Relaxed point defects in Ti2GeZr (Cmcm)

Each is one defect in a periodic cell, named by the atoms that it adds and removes. Nearby atoms may have rearranged, and its site needn't be the most stable one. Unless it was free, the lattice is the bulk crystal's, which may come from another functional.

One interstitial He atom (Ge4HeTi8Zr4), relaxed in r2SCAN with the lattice free:
17
Lattice="3.875 -0.0142 3.8671 -3.875 0.0043 3.8671 9.711 -9.8325 0.0117" pbc="T T T"
He 5.708 -4.839 1.031
Ge 3.847 -2.988 0.956
Ti 1.921 -1.07 0.963
Zr 1.94 -3.744 2.808
Ti 7.771 -8.655 2.915
Ge 5.84 -6.703 2.921
Ti -0.007 -1.018 2.9
Ti 3.868 -1.028 2.89
Zr 5.812 -3.759 2.974
Ti 5.82 -8.652 4.844
Ti 9.721 -8.637 4.84
Zr 3.981 -5.964 4.837
Zr 7.697 -5.963 4.839
Ge 3.872 -3.025 4.825
Ti 1.936 -1.104 4.826
Ti 7.767 -8.66 6.768
Ge 5.838 -6.691 6.773
